Relaxed point defects in SbAl3Br6 (P63)

Each is one defect in a periodic cell, named by the atoms that it adds and removes. Nearby atoms may have rearranged, and its site needn't be the most stable one. Unless it was free, the lattice is the bulk crystal's, which may come from another functional.

Be in place of one Al atom (Al35BeBr72Sb12, charge -1), loosely relaxed in r2SCAN+rVV10:
120
Lattice="0 0 13.5802 18.3808 0 0 9.1904 15.9182 0" pbc="T T T"
Sb 2.441 0.766 0.047
Sb 16.51 1.747 0.047
Sb 8.625 13.427 0.022
Al 8.794 3.024 2.023
Al 11.364 6.1 2.019
Al 7.409 6.782 2.02
Al 12.873 12.547 2.413
Al 22.81 14.415 2.414
Al 19.452 4.83 2.484
Al 2.331 0.778 2.682
Al 16.61 1.709 2.682
Al 8.646 13.513 2.657
Br 10.857 3.912 2.949
Br 7.147 4.556 2.946
Br 17.709 6.214 2.898
Br 9.561 7.439 2.943
Br 22.523 12.225 2.882
Br 14.917 13.383 2.878
Br 12.061 0.025 2.97
Br 3.187 5.449 2.98
Br 12.313 10.436 2.969
Br 8.399 1.122 3.143
Br 13.205 6.718 3.137
Br 5.964 8.079 3.141
Br 20.19 9.223 3.182
Br 16.27 9.733 3.184
Br 18.677 12.875 3.183
Br 8.12 11.257 3.336
Br 4.564 1.387 3.36
Br 14.87 3.233 3.364
Sb 11.072 14.193 3.422
Sb 25.13 15.174 3.419
Sb 18.945 2.494 3.591
Al 20.153 9.117 5.41
Al 16.209 9.804 5.413
Al 18.774 12.889 5.413
Al 8.112 11.041 5.809
Al 4.691 1.495 5.852
Al 14.756 3.337 5.857
Be 18.938 2.472 6.055
Al 11.008 14.318 6.057
Al 25.24 15.254 6.056
Br 12.715 2.484 6.337
Br 5.081 3.677 6.303
Br 18.004 8.463 6.337
Br 9.864 9.699 6.285
Br 20.413 11.352 6.337
Br 16.714 11.997 6.338
Br 15.222 5.482 6.389
Br 24.389 10.464 6.375
Br 15.426 15.861 6.41
Br 21.601 7.831 6.535
Br 14.36 9.209 6.536
Br 19.162 14.791 6.535
Br 8.905 3.029 6.574
Br 11.297 6.17 6.574
Br 7.376 6.696 6.576
Br 19.411 4.531 6.695
Br 12.687 12.709 6.738
Br 23.025 14.543 6.739
Sb 2.296 0.881 6.76
Sb 16.683 1.784 6.76
Sb 8.629 13.433 6.798
Al 8.795 3.023 8.8
Al 11.364 6.097 8.802
Al 7.41 6.784 8.804
Al 19.458 4.854 9.104
Al 12.876 12.549 9.199
Al 22.809 14.419 9.199
Al 2.345 0.753 9.374
Al 16.588 1.691 9.375
Al 8.645 13.512 9.425
Br 17.722 6.211 9.632
Br 10.854 3.912 9.734
Br 7.15 4.555 9.728
Br 3.178 5.434 9.704
Br 9.561 7.438 9.729
Br 22.524 12.229 9.672
Br 14.916 13.376 9.696
Br 12.062 0.023 9.781
Br 12.312 10.439 9.753
Br 8.401 1.127 9.932
Br 13.199 6.716 9.931
Br 5.965 8.075 9.933
Br 20.191 9.222 9.97
Br 16.274 9.729 9.973
Br 18.677 12.876 9.972
Br 4.565 1.387 10.111
Br 14.878 3.242 10.113
Br 8.12 11.259 10.125
Sb 18.949 2.504 10.219
Sb 11.07 14.199 10.198
Sb 25.134 15.179 10.199
Al 20.157 9.121 12.197
Al 16.212 9.807 12.2
Al 18.776 12.889 12.2
Al 4.757 1.5 12.576
Al 14.704 3.372 12.579
Al 8.11 11.038 12.592
Al 18.931 2.422 12.835
Al 11.01 14.255 12.827
Al 25.214 15.203 12.829
Br 5.055 3.688 13.046
Br 12.665 2.525 13.059
Br 15.25 5.485 13.138
Br 18.009 8.466 13.127
Br 9.862 9.699 13.069
Br 20.416 11.353 13.125
Br 16.717 11.998 13.127
Br 15.497 15.881 13.14
Br 24.388 10.467 13.162
Br 21.61 7.838 13.322
Br 14.366 9.205 13.325
Br 19.169 14.788 13.327
Br 8.895 3.042 13.375
Br 11.297 6.176 13.37
Br 7.376 6.693 13.371
Br 12.685 12.662 13.519
Br 23.007 14.51 13.52
Br 19.45 4.646 13.573

Be in place of one Al atom (Al35BeBr72Sb12, charge +1), loosely relaxed in r2SCAN+rVV10:
120
Lattice="0 0 13.5802 18.3808 0 0 9.1904 15.9182 0" pbc="T T T"
Br 12.701 12.616 0.003
Sb 8.61 13.391 0.048
Sb 16.511 1.77 0.051
Al 11.41 6.079 2.022
Al 7.473 6.797 2.017
Al 8.836 3.016 2.065
Al 19.515 5.005 2.348
Al 22.803 14.439 2.428
Al 12.933 12.536 2.468
Al 2.413 0.77 2.612
Al 16.616 1.712 2.683
Al 8.674 13.514 2.67
Br 17.701 6.247 2.831
Br 21.603 5.599 2.907
Br 9.624 7.432 2.948
Br 22.555 12.257 2.916
Br 14.949 13.451 2.905
Br 12.104 0.077 3.032
Br 10.905 3.89 2.975
Br 7.213 4.576 2.984
Br 4.661 1.588 3.082
Br 13.257 6.689 3.143
Br 6.043 8.105 3.147
Br 12.352 10.457 3.095
Br 8.408 1.12 3.204
Br 20.18 9.288 3.214
Br 16.259 9.753 3.172
Br 18.695 12.903 3.172
Br 8.182 11.255 3.346
Sb 19.035 2.582 3.36
Br 14.958 3.295 3.411
Sb 11.113 14.221 3.434
Sb 25.157 15.182 3.423
Be 4.836 2.062 5.173
Al 20.15 9.189 5.443
Al 16.186 9.812 5.401
Al 18.737 12.92 5.402
Al 8.067 10.896 5.795
Al 14.88 3.396 5.867
Al 19.094 2.564 5.962
Al 10.886 14.057 6.042
Al 25.218 15.151 6.044
Br 4.618 3.819 6.053
Br 9.824 9.577 6.289
Br 24.333 10.369 6.317
Br 16.677 12.01 6.315
Br 4.912 0.269 6.36
Br 12.909 2.475 6.444
Br 15.391 5.503 6.443
Br 17.999 8.52 6.36
Br 20.391 11.426 6.367
Br 11.249 6.017 6.5
Br 14.356 9.173 6.536
Br 19.017 14.841 6.535
Br 8.628 2.898 6.614
Br 7.302 6.569 6.58
Br 21.586 7.88 6.565
Br 12.587 12.523 6.734
Br 22.98 14.606 6.735
Sb 16.732 1.678 6.826
Br 19.425 4.756 6.761
Sb 8.523 13.292 6.86
Sb 2.276 0.598 6.963
Al 11.333 5.992 8.731
Al 7.398 6.74 8.802
Al 8.694 2.959 8.852
Al 19.532 4.933 9.245
Al 12.922 12.459 9.209
Al 22.79 14.413 9.215
Al 16.627 1.662 9.465
Al 8.629 13.439 9.495
Br 14.936 13.425 9.547
Al 2.367 0.669 9.628
Br 22.565 12.21 9.631
Br 10.8 3.814 9.672
Br 3.276 5.445 9.733
Br 9.574 7.364 9.682
Br 12.045 0.002 9.814
Br 7.108 4.531 9.783
Br 17.781 6.236 9.775
Br 13.184 6.595 9.846
Br 12.381 10.368 9.822
Br 6.002 8.079 9.938
Br 8.336 1.068 10.008
Br 20.221 9.247 9.972
Br 16.296 9.759 9.987
Br 18.703 12.88 9.974
Br 4.594 1.357 10.113
Br 14.945 3.25 10.091
Sb 18.989 2.522 10.234
Br 8.112 11.199 10.176
Sb 25.139 15.151 10.231
Sb 11.085 14.076 10.251
Al 20.175 9.156 12.202
Al 16.223 9.835 12.218
Al 18.8 12.91 12.204
Al 4.815 1.471 12.599
Al 14.7 3.412 12.57
Al 8.098 10.971 12.649
Al 18.943 2.425 12.863
Al 11.007 14.165 12.88
Al 25.223 15.201 12.868
Br 12.67 2.541 13.012
Br 5.069 3.662 13.043
Br 15.27 5.513 13.123
Br 18.028 8.514 13.15
Br 9.884 9.674 13.102
Br 20.444 11.381 13.131
Br 16.73 12.032 13.126
Br 24.376 10.424 13.209
Br 15.514 15.828 13.172
Br 21.618 7.85 13.319
Br 14.379 9.22 13.342
Br 19.19 14.809 13.337
Br 8.914 2.997 13.416
Br 11.321 6.152 13.375
Br 7.413 6.658 13.371
Br 19.506 4.682 13.481
Br 23.005 14.551 13.543
Sb 2.451 0.718 13.575

Be in place of one Al atom (Al35BeBr72Sb12, atomic moments summing to 0.6 μB), relaxed in r2SCAN+rVV10:
120
Lattice="0 0 13.5802 18.3808 0 0 9.1904 15.9182 0" pbc="T T T"
Sb 2.448 0.774 0.048
Sb 16.51 1.768 0.045
Sb 8.619 13.417 0.019
Al 8.787 2.99 2.025
Al 11.378 6.064 1.998
Al 7.428 6.766 1.995
Al 12.893 12.546 2.415
Al 22.789 14.443 2.417
Al 19.462 4.898 2.463
Al 8.641 13.485 2.648
Al 2.315 0.763 2.677
Al 16.617 1.694 2.677
Br 10.86 3.877 2.937
Br 7.151 4.54 2.932
Br 17.7 6.239 2.908
Br 9.581 7.404 2.927
Br 22.503 12.262 2.902
Br 14.912 13.434 2.883
Br 12.085 0.09 2.991
Br 3.19 5.484 3.006
Br 12.325 10.446 2.988
Br 13.225 6.672 3.118
Br 5.988 8.068 3.117
Br 8.367 1.096 3.156
Br 20.175 9.273 3.184
Br 16.263 9.774 3.164
Br 18.665 12.925 3.173
Br 8.113 11.233 3.319
Br 4.535 1.43 3.386
Br 14.895 3.235 3.408
Sb 11.065 14.182 3.415
Sb 25.135 15.164 3.41
Sb 18.956 2.538 3.547
Al 20.131 9.186 5.412
Al 16.181 9.847 5.392
Al 18.731 12.943 5.403
Al 4.555 1.62 5.826
Al 8.113 10.945 5.784
Al 14.956 3.395 5.85
Be 18.978 2.627 5.962
Al 10.953 14.252 6.04
Al 25.259 15.151 6.036
Br 9.886 9.628 6.235
Br 4.925 3.772 6.333
Br 17.983 8.531 6.339
Br 20.378 11.424 6.342
Br 16.669 12.042 6.319
Br 15.46 5.505 6.404
Br 6.01 10.387 6.352
Br 11.325 5.984 6.511
Br 7.407 6.604 6.535
Br 21.567 7.888 6.545
Br 14.336 9.223 6.508
Br 19.07 14.855 6.527
Br 13.043 2.429 6.578
Br 8.851 2.902 6.582
Br 15.111 15.907 6.586
Br 19.398 4.615 6.684
Br 12.702 12.751 6.745
Br 23.031 14.549 6.734
Sb 2.155 0.844 6.806
Sb 16.807 1.67 6.805
Sb 8.615 13.332 6.819
Al 11.381 5.975 8.743
Al 8.762 2.937 8.814
Al 7.443 6.729 8.762
Al 19.492 4.898 9.126
Al 12.872 12.526 9.212
Al 22.804 14.424 9.204
Al 2.315 0.745 9.445
Al 16.645 1.673 9.445
Al 8.634 13.474 9.449
Br 10.84 3.816 9.716
Br 7.154 4.515 9.717
Br 3.234 5.439 9.654
Br 17.767 6.248 9.666
Br 9.611 7.363 9.655
Br 12.263 10.416 9.703
Br 22.549 12.233 9.666
Br 14.906 13.34 9.737
Br 12.055 0.027 9.766
Br 13.227 6.611 9.848
Br 6.02 8.054 9.882
Br 8.349 1.061 9.971
Br 20.221 9.242 9.985
Br 16.278 9.731 9.968
Br 18.691 12.882 9.969
Br 4.556 1.352 10.087
Br 14.929 3.239 10.078
Br 8.112 11.227 10.137
Sb 11.059 14.176 10.211
Sb 25.137 15.166 10.215
Sb 18.978 2.554 10.258
Al 20.17 9.149 12.212
Al 16.218 9.83 12.196
Al 18.788 12.909 12.198
Al 4.768 1.499 12.563
Al 14.715 3.402 12.552
Al 8.106 11.011 12.604
Al 11.005 14.252 12.845
Al 25.213 15.208 12.849
Al 18.941 2.453 12.876
Br 12.681 2.539 13.007
Br 5.051 3.691 12.999
Br 15.286 5.51 13.089
Br 18.016 8.498 13.135
Br 9.871 9.692 13.081
Br 20.428 11.382 13.136
Br 16.726 12.022 13.122
Br 15.481 15.865 13.144
Br 24.383 10.457 13.174
Br 11.307 6.144 13.35
Br 7.398 6.666 13.347
Br 21.611 7.854 13.342
Br 14.369 9.234 13.32
Br 19.177 14.816 13.316
Br 8.895 2.996 13.377
Br 12.687 12.666 13.525
Br 22.996 14.542 13.526
Br 19.466 4.69 13.568
